Relaxed point defects in GeMg2Te4 (I-4)

Each is one defect in a periodic cell, named by the atoms that it adds and removes. Nearby atoms may have rearranged, and its site needn't be the most stable one. Unless it was free, the lattice is the bulk crystal's, which may come from another functional.

Ge in place of one Mg atom (Ge17Mg31Te64, charge +1, atomic moments summing to 0.6 μB), relaxed in r2SCAN+rVV10:
112
Lattice="0 -12.3103 -12.0865 -12.3103 0 -12.0865 12.3103 0 -12.0865" pbc="T T T"
Te -1.8 -10.834 -31.855
Ge 3.096 -9.253 -30.208
Te -4.674 -10.513 -28.607
Te 1.464 -10.502 -28.613
Te -1.468 -7.954 -28.617
Mg 3.073 -6.152 -27.192
Te -7.437 -10.714 -25.79
Te -1.28 -10.717 -25.786
Te 4.872 -10.72 -25.782
Te -4.87 -7.745 -25.788
Te 1.283 -7.745 -25.788
Te -1.278 -4.558 -25.789
Ge -6.149 -12.3 -24.174
Ge 0.008 -12.306 -24.171
Mg 9.212 -9.279 -24.173
Mg -3.072 -9.226 -24.172
Mg 3.073 -9.235 -24.171
Ge -0.006 -6.157 -24.172
Ge 6.159 -6.174 -24.171
Te -10.71 -11.03 -22.555
Te -4.546 -11.032 -22.56
Te 1.603 -11.031 -22.554
Te 7.737 -11.041 -22.555
Te -7.739 -7.426 -22.558
Te -1.604 -7.429 -22.553
Te 4.546 -7.43 -22.556
Te -4.545 -4.871 -22.551
Te 1.605 -4.881 -22.568
Te -1.604 -1.282 -22.547
Mg -6.137 -9.226 -21.16
Mg 0 -9.231 -21.158
Mg 6.14 -9.236 -21.159
Mg 0.006 -3.094 -21.157
Ge -12.29 -9.236 -21.14
Te -7.951 -10.822 -19.764
Te -1.797 -10.826 -19.751
Te -10.502 -7.614 -19.757
Te 7.944 -7.635 -19.757
Te 4.362 -4.675 -19.756
Te 4.356 -10.826 -19.741
Te -4.353 -7.639 -19.737
Te 1.799 -7.64 -19.749
Te -7.954 -4.683 -19.734
Te -1.796 -4.676 -19.745
Te -4.343 -1.471 -19.732
Te 1.801 -1.501 -19.746
Mg -6.154 -12.307 -18.134
Mg -0.003 -12.303 -18.135
Mg 6.146 -12.309 -18.132
Ge -3.076 -9.241 -18.128
Ge 3.078 -9.226 -18.129
Ge 9.215 -9.207 -18.126
Mg -6.138 -6.151 -18.127
Mg 0.006 -6.158 -18.135
Mg 6.147 -6.15 -18.131
Ge -3.065 -3.081 -18.123
Ge 3.091 -3.088 -18.127
Ge 9.214 -3.063 -18.129
Mg 0.031 -0.031 -18.123
Te -4.69 -10.506 -16.515
Te 1.477 -10.509 -16.516
Te -1.475 -7.955 -16.521
Te 4.685 -7.956 -16.516
Te -7.635 -7.946 -16.52
Te -10.839 -4.355 -16.512
Te 1.476 -4.354 -16.517
Te 7.625 -4.358 -16.519
Te -4.672 -4.349 -16.507
Te -7.629 -1.804 -16.517
Te -1.469 -1.794 -16.513
Te 4.68 -1.789 -16.521
Mg 3.085 -12.304 -15.128
Mg -3.074 -6.163 -15.121
Mg 3.084 -6.153 -15.122
Mg 9.234 -6.149 -15.113
Mg -3.07 0.001 -15.107
Mg 3.076 0.001 -15.112
Te -1.276 -10.717 -13.697
Te -4.856 -7.761 -13.696
Te 1.283 -7.756 -13.698
Te -7.42 -4.576 -13.703
Te -1.286 -4.572 -13.689
Te 4.87 -4.561 -13.699
Te -11.014 -1.598 -13.709
Te -4.878 -1.587 -13.707
Te 1.278 -1.594 -13.705
Te 7.442 -1.595 -13.699
Mg 3.113 -9.196 -12.1
Ge 0.037 -6.14 -12.089
Ge 6.171 -6.141 -12.087
Mg -9.225 -3.095 -12.095
Mg -3.077 -3.062 -12.089
Mg 3.081 -3.069 -12.094
Mg 9.231 -3.082 -12.089
Ge 6.141 -0.017 -12.085
Ge 12.287 -0.031 -12.103
Te -4.534 -4.891 -10.482
Te 1.611 -4.868 -10.461
Te -7.769 -1.269 -10.483
Te -1.604 -1.269 -10.477
Te 4.542 -1.283 -10.462
Te -1.579 -7.453 -10.443
Mg -6.152 -3.08 -9.071
Mg -0.001 -3.057 -9.072
Mg 6.159 -3.074 -9.068
Te -1.802 -4.647 -7.664
Te -4.365 -1.474 -7.669
Te 1.801 -1.48 -7.656
Mg -0.037 -6.113 -6.037
Ge 3.073 -3.075 -6.039
Te -1.482 -1.794 -4.438
Mg -3.086 0.001 -3.036
